Relaxed surfaces of In3AsSe3 (Pmm2)

Miller indices refer to the conventional cell with roughly a = 4.2 Å, b = 8.3 Å, c = 6.0 Å. A slab's termination, or an adsorbate's site, needn't be the most stable one. Unless it was free, the lattice is the bulk crystal's, which may come from another functional.

A (111) slab (4 As, 12 In and 12 Se atoms), relaxed in r2SCAN+rVV10 with the first 10 atoms held:
28
Lattice="7.2097 0 0 2.4084 9.007 0 0 0 26.3843" pbc="T T F"
Se 8.517 7.187 11.192
In 5.968 6.967 11.91
As 2.415 0.318 11.997
In 7.148 0.017 12.736
Se 6.108 2.409 12.917
Se 2.257 4.222 13.468
In 3.56 2.065 13.584
Se 6.108 5.903 14.341
In 3.56 5.683 15.059
As 2.415 8.041 15.146
Se 7.591 6.853 6.89
Se 3.805 8.35 8.036
As 4.827 1.768 8.349
In 8.564 8.558 8.634
In 7.292 5.336 8.762
In 2.544 1.109 9.403
Se 1.238 3.428 10.025
Se 4.991 5.369 10.121
In 5.87 2.856 10.391
In 7.157 7.74 15.963
Se 3.665 1.119 16.084
In 1.171 0.687 16.849
Se 6.848 2.735 16.97
Se 3.634 4.496 17.466
In 8.213 4.698 17.62
In 4.812 6.613 18.477
As 7.359 6.963 18.5
Se 3.408 8.563 19.166

A (100) slab (8 As, 24 In and 24 Se atoms), relaxed in r2SCAN+rVV10:
56
Lattice="5.8836 0 0 0 16.6809 0 0 0 31.008" pbc="T T F"
Se 4.552 2.265 6.95
Se 4.552 14.416 6.95
In 5.496 0 7.417
Se 1.415 4.227 8.845
Se 1.415 12.454 8.845
In 3.03 2.255 9.015
In 3.03 14.425 9.015
As 1.627 0 9.072
As 1.258 8.34 9.055
In 2.518 6.215 9.852
In 2.518 10.465 9.852
In 0.022 0 11.141
Se 4.599 2.286 11.196
Se 4.599 14.395 11.196
In 5.846 8.34 11.334
Se 4.532 6.056 11.504
Se 4.532 10.625 11.504
In 2.943 2.208 13.231
In 2.943 14.472 13.231
As 1.524 0 13.279
Se 1.356 4.19 13.299
Se 1.356 12.49 13.299
As 1.467 8.34 13.514
In 2.918 6.152 13.64
In 2.918 10.528 13.64
Se 4.577 2.294 15.34
Se 4.577 14.387 15.34
In 5.847 0 15.365
In 5.847 8.34 15.643
Se 4.577 6.047 15.668
Se 4.577 10.634 15.668
In 2.918 2.188 17.368
In 2.918 14.493 17.368
As 1.467 0 17.494
Se 1.356 4.15 17.709
As 1.524 8.34 17.729
Se 1.356 12.531 17.709
In 2.943 6.132 17.777
In 2.943 10.549 17.777
Se 4.532 2.284 19.504
Se 4.532 14.397 19.504
In 5.846 0 19.674
Se 4.599 6.055 19.812
Se 4.599 10.626 19.812
In 0.022 8.34 19.867
In 2.518 2.125 21.156
In 2.518 14.556 21.156
As 1.627 8.34 21.936
As 1.258 0 21.953
In 3.03 6.085 21.993
In 3.03 10.596 21.993
Se 1.415 4.114 22.163
Se 1.415 12.567 22.163
In 5.496 8.34 23.591
Se 4.552 6.076 24.058
Se 4.552 10.605 24.058

A (111) slab (8 As, 24 In and 24 Se atoms), relaxed in r2SCAN+rVV10 with the first 20 atoms held:
56
Lattice="9.3234 0 0 -3.7248 13.9301 0 0 0 26.9354" pbc="T T F"
Se 5.418 2.589 11.744
Se 3.556 9.554 11.744
In 4.547 4.994 12.462
As 6.53 6.709 12.548
In 2.685 11.959 12.462
As 4.667 13.674 12.548
In 7.461 2.059 13.287
In 5.599 9.024 13.287
Se 0.18 3.682 13.468
Se -1.682 10.647 13.468
Se 2.799 0.905 14.019
Se 0.937 7.87 14.019
In -0.811 6.055 14.135
In -2.673 13.02 14.135
Se 3.556 4.584 14.892
Se 1.694 11.549 14.892
In 4.547 0.024 15.61
In 2.685 6.989 15.61
As 6.53 1.739 15.697
As 4.667 8.704 15.697
Se 3.016 10.649 7.346
Se -1.144 12.424 7.692
Se 4.373 2.931 7.84
Se 5.569 7.509 8.384
Se 7.164 0.629 8.52
In 0.903 10.837 8.616
As -0.806 4.735 8.946
In 3.58 0.833 8.954
In 4.527 9.637 9.16
In 6.556 3.034 9.276
As -2.893 11.752 9.251
In 9.078 0.105 10.026
In 7.424 6.854 10.008
Se 0.059 8.879 10.171
Se 1.785 1.557 10.704
Se 0.867 12.647 10.705
In 0.873 4.126 10.847
Se 2.78 5.816 10.857
In -1.202 10.984 11.026
In 5.596 4.028 16.519
In 3.738 10.993 16.503
Se 7.639 5.689 16.62
Se 5.767 12.653 16.619
In 8.426 1.035 17.398
Se 0.684 3.04 17.568
In 6.328 7.798 17.565
Se -0.289 13.615 18.037
Se 1.692 6.593 18.059
In 0.906 9.106 18.17
Se -1.494 9.765 18.226
In 2.951 2.312 18.254
In 4.26 6.261 18.787
As 2.885 10.564 18.97
In 2.035 12.983 19.039
As 4.922 3.74 19.08
Se 7.392 0.789 19.756

A (110) slab (8 As, 24 In and 24 Se atoms), relaxed in r2SCAN+rVV10 with the first 26 atoms held:
56
Lattice="5.8836 0 0 0 18.6469 0 0 0 29.2506" pbc="T T F"
Se 4.534 5.418 11.741
Se 4.534 14.742 11.741
In 2.886 1.052 11.888
In 2.886 10.375 11.888
Se 1.291 2.799 12.761
In 5.808 7.461 12.761
Se 1.291 12.123 12.761
In 5.808 16.784 12.761
In 2.886 4.547 13.635
In 2.886 13.87 13.635
Se 4.534 0.18 13.782
Se 4.534 9.504 13.782
As 1.484 6.53 14.625
As 1.484 15.853 14.625
Se 4.534 3.556 15.469
Se 4.534 12.879 15.469
In 2.886 8.513 15.616
In 2.886 17.836 15.616
Se 1.291 0.937 16.489
In 5.808 5.599 16.489
Se 1.291 10.26 16.489
In 5.808 14.922 16.489
In 2.886 2.685 17.362
In 2.886 12.008 17.362
Se 4.534 7.641 17.51
Se 4.534 16.965 17.51
As 2.159 0.505 7.25
Se 4.533 7.752 7.923
Se 3.862 17.515 7.927
Se 1.462 14.301 8.415
Se 1.624 4.87 8.549
In 2.758 2.67 8.634
In 1.83 11.793 8.825
In 0.083 0.14 8.984
In 5.858 9.596 9.07
In 3.126 6.623 9.766
In 2.888 15.763 9.905
Se 4.256 11.549 10.02
Se 4.741 2.154 10.237
As 1.484 8.397 10.897
As 1.455 17.704 10.922
As 1.455 4.679 18.328
As 1.484 13.986 18.354
Se 4.741 1.583 19.014
Se 4.256 10.834 19.23
In 2.888 6.62 19.345
In 3.126 15.76 19.485
In 5.858 12.788 20.181
In 0.083 3.596 20.267
In 1.83 10.59 20.426
In 2.758 1.066 20.617
Se 1.624 17.513 20.702
Se 1.462 8.082 20.835
Se 3.862 4.868 21.323
Se 4.533 14.631 21.328
As 2.159 3.231 22.001

A (122) slab (5 As, 15 In and 15 Se atoms), relaxed in r2SCAN+rVV10 with the first 7 atoms held:
35
Lattice="10.2016 0 0 -3.3932 9.6263 0 0 0 22.9812" pbc="T T F"
Se 5.851 4.887 11.334
In 10.158 0.031 11.408
Se 2.626 6.999 11.449
In -0.027 7.128 11.357
In 6.771 2.543 11.488
As -0.835 9.621 11.471
Se -0.779 2.529 11.647
Se 5.562 4.388 6.353
As -0.715 2.794 6.937
Se 2.537 0.048 7.102
Se 2.618 7.186 7.201
In 6.998 2.736 7.591
In 0.122 0.499 7.669
In 3.631 4.977 7.836
Se -0.923 6.117 9.223
In 3.33 1.144 9.252
Se 6.039 8.271 9.273
In 3.378 8.363 9.322
As 5.943 1.208 9.385
In -0.069 3.745 9.352
Se 2.592 3.644 9.773
In 3.474 1.362 13.542
Se -0.754 5.694 13.489
In 6.784 5.873 13.511
As 5.985 8.401 13.532
In 3.365 8.461 13.59
Se 2.119 3.498 13.681
Se 6.079 1.377 13.767
In 3.579 5.065 14.987
In 0.263 7.393 15.119
In 0.003 0.588 15.263
Se 5.999 4.683 15.622
Se 2.591 0.044 15.725
As 2.69 7.353 15.895
Se 8.889 2.38 16.073
